Relaxed structures: amorphous Si71Al29 oxynitride with 71% N

A learned potential made each cell by melting and quenching, and DFT then relaxed it at 0 K.

A cell of the glass, with its volume free (Al12N40O16Si29), relaxed in r2SCAN+rVV10:
97
Lattice="10.3698 0 0 0 10.3698 0 0 0 10.3698" pbc="T T T"
N 6.471 2.15 0.045
N 5.003 4.414 0.036
Si 0.117 2.456 0.085
Al 7.466 6.604 0.06
O 3.502 0.068 0.2
N 0.535 4.049 0.226
Si 0.795 8.068 0.239
Si 8.266 9.28 0.226
N 0.664 6.426 0.413
N 6.794 8.381 0.464
N 9.829 8.894 0.861
N 8.274 0.391 0.985
O 2.145 8.377 1.005
N 3.81 2.436 1.062
Si 7.047 1.432 1.406
O 2.872 5.141 1.41
Si 1.255 5.182 1.371
Si 4.067 4.088 1.499
O 8.118 6.236 1.619
O 10.187 1.943 1.685
O 5.809 0.329 1.811
Al 4.004 0.742 1.769
Al 9.988 0.017 1.93
Si 5.99 8.972 1.889
O 4.399 8.884 2.379
N 7.505 2.664 2.506
Al 2.605 8.667 2.59
O 1.46 10.33 2.665
N 0.741 5.241 2.927
Si 9.058 2.236 3.003
N 4.658 3.857 3.108
Si 7.94 6.859 3.102
N 7.155 8.515 3.117
Al 6.472 3.979 3.506
N 9.125 0.539 3.564
N 1.907 2.768 3.566
N 3.618 1.03 3.743
N 6.752 5.827 3.794
Si 1.811 1.056 3.893
Si 3.592 2.849 3.999
Si 0.86 4.015 4.044
Si 7.738 9.853 4.03
Al 0.704 6.574 4.148
N 2.124 7.743 4.071
N 9.661 3.312 4.184
N 9.266 7.013 4.199
N 6.454 0.48 4.45
Al 4.753 0.256 4.981
N 6.9 3.418 5.205
Si 6.071 6.444 5.181
N 0.915 0.703 5.286
N 4.412 6.43 5.34
Si 3.218 7.682 5.336
Si 9.587 0.419 5.475
N 1.36 5.018 5.47
N 8.569 9.387 5.452
Si 6.849 1.73 5.551
N 3.622 3.22 5.643
Si 8.603 3.379 5.568
O 3.979 9.172 5.586
Si 8.776 7.718 5.668
N 8.516 1.695 5.995
Al 3.404 5.02 6.115
N 7.166 7.167 6.301
N 5.365 1.445 6.494
N 9.176 4.523 6.679
Si 0.514 4.407 6.899
N 2.574 7.568 6.938
N 9.972 7.7 6.87
Al 1.179 1.14 7.071
Si 4.433 2.872 7.081
O 0.966 2.884 7.263
O 10.055 0.108 7.406
Al 3.493 9.137 7.441
N 4.425 4.512 7.628
Si 1.089 7.186 7.654
N 2.532 0.232 7.874
Al 7.948 5.24 7.873
Si 5.593 0.612 8.025
Al 6.559 8.029 8.015
Si 9.835 8.988 8.025
N 5.267 9.337 8.025
N 0.918 5.534 8.137
O 7.15 0.981 8.342
N 6.926 3.802 8.415
N 4.338 1.897 8.716
N 6.47 6.359 8.83
O 8.337 8.859 8.841
Si 5.573 4.88 8.854
N 0.764 8.338 8.923
Si 7.549 2.397 9.122
Si 2.813 0.902 9.387
O 8.855 5.765 9.367
O 9.144 2.38 9.512
Si 0.085 5.39 9.627
O 1.328 1.514 9.88
Si 4.914 2.687 10.184

A cell of the glass, with its volume free (Al12N42O17Si31), relaxed in r2SCAN+rVV10:
102
Lattice="10.4592 0 0 0 10.4592 0 0 0 10.4592" pbc="T T T"
N 8.206 0.294 0.106
N 7.228 7.875 0.132
N 4.907 6.117 0.329
N 5.192 9.841 0.253
Al 9.515 9.52 0.398
Al 4.429 2.792 0.478
Al 3.292 6.951 0.45
N 8.437 3.073 0.606
O 5.892 3.757 0.593
N 1.985 5.73 0.817
N 0.823 9.742 0.798
Si 8.986 4.622 1.032
O 2.997 0.606 1.146
Si 8.145 1.49 1.27
Si 5.827 5.184 1.445
N 7.525 5.745 1.373
N 3.078 8.393 1.473
Si 4.178 9.642 1.542
Si 7.45 7.534 1.818
O 6.593 1.58 1.913
O 1.025 2.219 2.071
N 3.689 2.97 2.084
Si 1.507 8.764 2.101
O 8.614 8.754 2.063
N 10.151 4.762 2.183
Si 1.021 5.863 2.177
Si 2.55 1.813 2.272
N 0.513 7.421 2.422
O 9.062 0.861 2.552
N 4.843 9.947 3.045
Al 0.629 3.548 3.094
N 5.372 5.048 3.064
Si 5.979 0.849 3.22
N 6.5 7.505 3.29
Al 3.718 4.251 3.366
Si 8.636 9.927 3.355
N 1.974 5.12 3.496
N 1.552 9.288 3.743
O 2.659 1.332 3.819
N 7.098 10.228 3.889
Si 5.948 8.98 4.045
Al 0.232 7.947 4.184
O 5.39 1.819 4.303
Si 6.069 6.046 4.287
N 9.332 9.084 4.626
Si 1.813 0.181 4.699
N 0.633 3.553 4.91
O 3.746 3.534 5.102
Si 1.14 5.172 5.091
N 0.229 0.807 5.196
N 10.347 6.367 5.179
Al 4.035 1.613 5.361
N 4.676 6.12 5.415
N 7.3 5.681 5.5
Si 10.326 2.331 5.64
O 8.715 2.666 5.732
N 5.687 8.637 5.708
N 2.899 0.285 5.984
Si 9.661 10.09 5.994
Si 3.812 4.792 6.142
Si 8.876 6.198 6.102
N 2.229 5.336 6.443
Si 4.547 7.583 6.382
N 8.095 0.091 6.695
O 5.205 1.764 6.908
N 2.99 7.965 6.9
Al 7.141 8.941 6.887
Al 6.426 5.419 7.14
N 8.512 7.601 7.114
N 0.346 9.382 7.102
Si 8.754 3.225 7.252
N 9.175 4.869 7.336
Al 2.285 9.654 7.289
O 10.418 2.448 7.417
Si 6.873 1.03 7.481
N 4.769 4.373 7.58
Si 2.168 6.646 7.588
O 2.708 2.541 7.67
O 5.404 6.941 7.778
Si 9.964 8.167 7.96
N 7.512 2.534 8.146
Si 4.327 2.699 8.08
N 0.562 6.798 8.163
N 6.143 10.091 8.308
Si 1.279 2.641 8.485
Si 10.199 5.37 8.664
N 6.712 5.273 9.028
N 3.12 6.177 9.003
N 2.97 10.101 9.022
N 0.941 4.202 9.063
Si 4.9 5.818 9.061
Si 4.652 0.074 9.263
N 4.883 1.81 9.437
O 9.47 8.609 9.405
O 1.17 1.501 9.633
Al 7.11 3.414 9.742
O 3.358 3.695 9.867
Si 2.267 4.879 9.899
N 9.226 5.604 10.04
Si 7.665 6.327 10.052
Al 6.892 9.622 10.059
Si 1.885 0.153 10.262

A cell of the glass, with its volume free (Al12N40O16Si29), relaxed in r2SCAN+rVV10:
97
Lattice="10.3055 0 0 0 10.3055 0 0 0 10.3055" pbc="T T T"
Si 8.356 1.099 0.071
N 6.873 1.962 0.074
O 2.691 4.477 0.149
O 5.422 4.538 0.203
N 4.169 2.191 0.259
Si 6.849 3.681 0.315
O 1.375 6.576 0.394
O 5.807 7.716 0.403
N 9.169 7.489 0.836
N 7.954 9.826 0.801
Si 4.432 8.702 0.885
Si 0.879 1.127 1.07
N 10.126 4.456 1.081
Si 1.481 5.061 1.102
N 0.707 9.694 1.078
N 9.55 1.805 1.172
N 5.083 0.004 1.306
Si 9.474 9.127 1.487
Al 3.786 1.628 1.946
N 7.407 3.692 1.942
Al 5.567 6.413 1.88
Si 9.129 3.291 2.039
O 2.045 1.625 2.062
N 4.135 7.72 2.242
Al 6.717 10.133 2.462
O 1.866 4.887 2.626
Si 8.895 7.074 2.727
N 5.018 4.937 2.817
N 7.218 6.759 2.777
Si 6.098 3.692 3.132
N 9.188 8.773 3.113
O 4.783 2.341 3.26
O 9.676 3.386 3.497
O 6.036 8.908 3.651
N 7.532 0.746 3.806
Al 0.581 4.621 3.816
Si 4.403 8.284 3.806
N 9.72 6.105 3.871
Al 4.106 5.474 4.28
Si 6.697 7.409 4.262
Al 9.083 10.206 4.292
O 0.104 0.96 4.427
N 6.724 3.383 4.642
N 5.125 6.947 4.77
N 2.444 6.009 4.946
N 3.53 8.967 4.986
Si 6.922 1.693 5.08
Al 4.225 2.314 5.107
N 2.65 1.385 5.246
N 1.204 3.582 5.223
Si 1.023 1.882 5.394
Si 9.273 6.465 5.475
N 7.804 7.379 5.554
N 4.094 4.146 5.792
N 5.471 1.283 5.915
Si 2.389 4.524 5.894
Si 2.766 10.14 5.896
Al 7.74 3.816 6.092
Si 1.789 6.785 6.282
N 0.19 7.362 6.282
N 8.01 2.024 6.362
Al 4.546 7.799 6.383
O 1.293 9.654 6.388
N 9.08 5.064 6.57
N 8.897 9.609 6.661
N 5.943 8.994 6.769
N 0.338 1.565 6.967
Si 7.513 8.441 6.956
Si 0.14 8.836 7.133
Si 5.231 0.175 7.164
Si 9.013 1.004 7.171
O 6.562 4.732 7.155
O 2.731 7.799 7.157
Si 4.899 4.814 7.298
N 1.762 5.33 7.29
O 3.621 10.245 7.304
Si 0.196 4.839 7.653
N 4.642 6.405 7.785
Al 7.858 5.736 8.164
O 4.271 3.736 8.367
N 7.746 7.59 8.418
Si 0.422 1.828 8.624
Al 3.38 7.313 8.724
O 5.608 0.402 8.765
N 0.191 3.515 8.762
N 9.136 1.061 8.887
N 9.856 5.892 8.897
N 0.562 8.54 8.868
N 7.872 4.49 9.585
N 1.497 1.014 9.69
Si 9.532 4.451 9.821
Si 0.074 7.161 9.859
Si 1.62 9.558 9.858
Si 4.045 3.741 9.974
N 3.202 8.713 9.957
Al 7.494 8.147 10.143
Si 5.405 1.116 10.199

A cell of the glass, with its volume free (Al13N41O18Si30), relaxed in r2SCAN+rVV10:
102
Lattice="10.4386 0 0 0 10.4386 0 0 0 10.4386" pbc="T T T"
N 9.504 0.779 0.176
N 0.151 2.962 0.229
Si 3.442 3.545 0.249
Si 9.33 7.283 0.344
Si 8.469 9.909 0.303
O 5.08 3.007 0.379
O 1.837 7.058 0.534
N 1.625 0.749 1.057
N 9.84 5.798 1.144
Si 0.079 1.591 1.307
N 6.45 5.325 1.341
N 9.1 8.626 1.282
Al 3.219 7.583 1.449
O 7.309 10.311 1.404
Al 5.669 9.641 1.516
N 2.724 3.634 1.771
Al 6.096 3.591 1.755
N 6.227 8.094 2.28
N 3.967 6.249 2.39
N 3.374 9.218 2.388
Si 5.746 6.467 2.464
Si 2.05 10.355 2.471
Al 7.881 8.899 2.628
N 7.266 2.461 2.698
Si 2.796 5.07 2.757
N 9.983 1.627 2.923
O 4.924 2.791 2.934
Si 10.153 5.732 2.875
O 5.445 0.272 3.064
O 0.735 9.726 3.215
Al 3.211 2.699 3.314
Si 8.766 2.755 3.355
N 1.292 5.536 3.383
N 9.23 4.392 3.503
Si 6.007 1.771 3.581
N 2.838 0.927 3.664
Si 4.024 10.1 3.775
O 9.693 7.019 3.916
Si 10.067 0.203 4.037
N 6.077 5.898 4.008
N 8.508 9.846 4.133
N 3.246 4.27 4.337
Al 4.473 5.548 4.971
N 8.507 2.665 5.158
Si 9.048 4.375 5.216
Al 1.68 4.85 5.154
N 5.785 1.776 5.3
N 4.292 9.837 5.424
N 0.31 0.745 5.503
Si 6.827 6.373 5.46
Si 9.733 7.003 5.609
N 3.549 7.01 5.735
N 6.683 8.114 5.748
Si 7.96 9.308 5.69
N 8.45 5.817 5.866
Al 1.947 0.151 6.032
N 0.077 3.99 6.045
Si 7.26 1.991 6.097
Al 4.877 8.238 6.233
Si 4.633 0.837 6.33
Al 10.068 2.176 6.331
N 5.69 5.439 6.346
N 0.832 6.369 6.328
N 9.274 8.424 6.429
N 7.694 0.4 6.668
N 3.091 1.425 6.721
Si 2.228 7.415 6.662
O 1.839 8.971 6.66
N 2.312 4.193 7.158
O 7.241 3.379 7.253
Si 0.812 4.858 7.434
Si 5.787 4.447 7.621
Si 3.17 2.862 7.683
O 5.367 0.386 7.814
N 4.829 3.103 7.832
N 9.438 2.374 8.077
O 4.749 8.276 8.058
Al 9.168 8.464 8.232
Si 7.075 0.281 8.283
O 2.466 6.955 8.364
Si 7.986 2.949 8.747
O 1.01 0.907 8.789
N 5.877 5.447 8.983
N 0.443 5.224 9.068
N 7.951 9.53 9.101
N 6.989 1.691 9.23
Al 4.207 6.295 9.184
Al 5.164 1.972 9.305
Si 10.195 1.737 9.401
N 10.311 7.795 9.414
Si 4.328 9.064 9.411
O 2.878 9.785 9.405
N 3.138 2.197 9.507
Si 1.214 6.781 9.513
N 8.24 4.234 9.826
Si 2.23 0.757 9.866
O 3.36 4.945 9.919
O 7.927 6.864 10.01
Si 7.05 5.497 10.193
Si 9.92 4.516 10.35
O 5.168 10.142 10.318
O 4.269 7.705 10.375

A cell of the glass, with its volume free (Al12N42O17Si31), relaxed in r2SCAN+rVV10:
102
Lattice="10.3993 0 0 0 10.3993 0 0 0 10.3993" pbc="T T T"
Al 6.096 5.406 0.12
N 2.423 3.996 0.244
Si 8.261 3.04 0.271
Si 0.11 1.609 0.424
N 9.937 3.161 0.353
N 7.002 7.395 0.449
N 3.061 9.511 0.522
O 4.239 1.522 0.786
O 7.462 4.445 0.806
Al 0.505 4.693 0.843
Si 3.137 5.624 0.777
O 9.533 0.391 1.002
Si 8.716 7.37 0.971
Si 2.897 2.47 1.105
N 1.647 6.493 1.089
N 1.582 1.362 1.159
O 5.258 3.844 1.234
N 7.536 2.025 1.416
N 9.441 5.946 1.404
Si 4.338 10.373 1.369
O 5.79 9.665 1.54
Si 1.976 10.153 1.743
Si 6.556 8.26 1.926
Si 6.662 3.261 2.006
N 3.78 5.471 2.374
N 8.258 8.425 2.522
N 0.745 9.263 2.45
Al 9.446 9.995 2.636
Si 4.441 3.962 2.708
N 0.544 4.226 2.676
Al 1.255 7.477 2.672
N 3.39 0.013 2.803
N 3.083 2.956 2.767
Si 9.679 5.312 2.928
O 5.616 7.354 2.86
Si 4.192 6.704 3.421
N 5.863 3.477 3.542
N 2.857 7.728 3.453
Si 1.672 3.442 3.601
O 8.269 4.766 3.602
N 10.39 6.65 3.855
Si 3.161 9.274 4.02
N 9.385 0.302 4.43
O 0.948 2.112 4.355
Al 8.948 7.707 4.36
N 4.438 5.993 4.96
N 4.623 8.87 4.979
Si 0.593 0.613 5.098
N 6.465 1.164 5.078
N 1.904 4.332 5.119
Si 5.981 2.852 5.196
N 1.992 9.986 5.155
Si 8.116 4.973 5.251
Al 0.645 5.744 5.311
N 7.811 6.623 5.425
Si 8.037 0.414 5.576
O 9.735 4.446 5.562
Si 5.613 10.134 5.602
Al 3.593 4.584 5.874
N 4.5 3.029 5.987
Al 0.682 3.174 6.01
Si 4.469 7.345 5.957
O 9.391 8.458 5.95
N 7.081 9.386 6.012
N 7.162 3.828 6.122
O 4.284 0.205 6.589
N 2.954 7.822 6.583
Si 7.936 7.949 6.562
Si 2.871 9.536 6.563
N 0.603 1.372 6.684
N 8.418 1.195 7.06
N 0.631 6.256 7.053
O 5.219 6.851 7.338
Al 4.297 1.877 7.392
Si 2.136 6.765 7.624
N 3.134 5.227 7.723
Si 9.661 2.032 7.921
N 0.337 3.565 7.878
Si 7.305 4.081 7.872
O 8.546 5.173 7.992
Si 10.147 5.181 8.021
Si 1.58 1.004 8.14
O 7.602 7.731 8.1
N 2.33 9.915 8.114
O 5.783 1.577 8.19
N 2.773 2.167 8.348
Si 7.28 1.133 8.429
Si 4.69 5.726 8.454
Al 2.193 3.811 8.738
N 6.014 4.705 8.743
N 8.068 2.722 8.894
N 0.083 0.977 9.149
N 2.113 7.581 9.108
O 4.805 8.875 9.057
Al 6.577 8.591 9.25
Si 3.197 8.955 9.334
N 7.576 10.164 9.346
O 0.346 5.623 9.521
Al 9.299 9.869 9.813
N 4.386 6.098 10.12
Si 0.833 7.167 10.131
N 9.84 8.157 10.282

A cell of the glass, with its volume free (Al12N40O16Si29), relaxed in r2SCAN+rVV10:
97
Lattice="10.3034 0 0 0 10.3034 0 0 0 10.3034" pbc="T T T"
N 4.801 8.35 0.033
Si 5.871 9.651 0.045
N 2.841 2.689 0.217
N 7.152 4.561 0.161
Si 10.206 9.928 0.211
N 9.878 8.13 0.343
Si 7.321 2.829 0.399
N 2.295 8.12 0.68
Si 3.542 9.321 0.733
N 5.674 2.453 0.964
O 5.24 6.008 1.125
O 9.823 5.395 1.191
Al 10.135 2.325 1.281
Si 6.743 5.552 1.537
N 6.613 9.772 1.537
N 0.12 0.521 1.61
N 2.199 5.296 1.633
N 8.39 2.634 1.679
Si 2.563 3.631 1.655
Si 9.448 7.401 1.888
Si 2.207 6.931 1.956
N 7.715 6.916 2.012
N 3.757 10.1 2.259
N 1.12 3.078 2.381
Si 5.417 2.928 2.554
Al 0.54 4.936 2.646
Si 7.334 8.589 2.594
N 9.005 8.863 2.81
N 3.806 3.338 2.856
N 6.468 4.412 2.867
Al 5.516 0.005 3.014
N 0.538 6.906 2.973
N 3.227 7.551 3.137
Si 10.014 10.196 3.093
Al 8.233 3.488 3.274
Si 2.993 9.211 3.446
O 1.239 9.343 3.641
N 5.979 1.722 3.712
N 9.808 4.12 4.012
N 6.333 8.892 3.97
Al 0.669 2.556 4.083
N 9.784 1.073 4.292
Si 3.329 3.508 4.517
Si 0.792 7.899 4.454
Si 6.139 4.898 4.554
Al 3.579 6.56 4.599
N 2.701 4.993 4.914
N 5.485 6.371 4.877
O 3.564 9.607 4.864
N 2.307 2.3 5.103
N 7.413 3.821 5.12
Si 6.277 2.488 5.178
O 4.974 3.657 5.159
O 9.757 8.315 5.27
Si 6.103 7.945 5.366
N 2.037 7.445 5.591
Al 9.241 4.118 5.768
Si 9.776 0.997 6.035
Al 1.479 5.719 6.009
O 9.637 2.559 6.443
N 0.987 0.319 6.507
O 10.23 5.327 6.507
N 7.44 7.843 6.546
Al 3.239 8.876 6.463
Si 2.236 1.457 6.578
O 6.367 1.848 6.643
Si 8.933 8.64 6.643
N 5.001 8.335 6.701
N 8.605 0.079 6.924
O 3.497 0.427 7.042
O 6.849 4.365 7.788
Si 6.287 8.124 7.812
O 2.047 2.45 7.879
N 9.963 8.32 7.946
Si 6.386 2.821 8.041
Al 1.02 9.617 8.024
O 2.433 8.507 8.094
Al 4.804 0.561 8.179
Si 7.973 0.485 8.514
N 4.884 2.386 8.584
N 6.469 9.776 8.645
Si 7.356 5.398 8.987
N 8.995 5.761 9.011
N 6.393 6.82 8.957
N 7.546 2.091 9.077
O 3.742 6.134 9.203
Si 9.853 7.226 9.174
O 0.967 6.176 9.325
Si 1.527 2.166 9.406
Al 2.427 7.235 9.352
N 1.076 0.437 9.475
O 8.793 10.289 9.782
N 0.258 3.234 9.926
N 4.334 0.34 10.04
Si 10.208 4.891 9.951
Si 5.001 6.734 9.992
Si 4.389 2.101 10.183
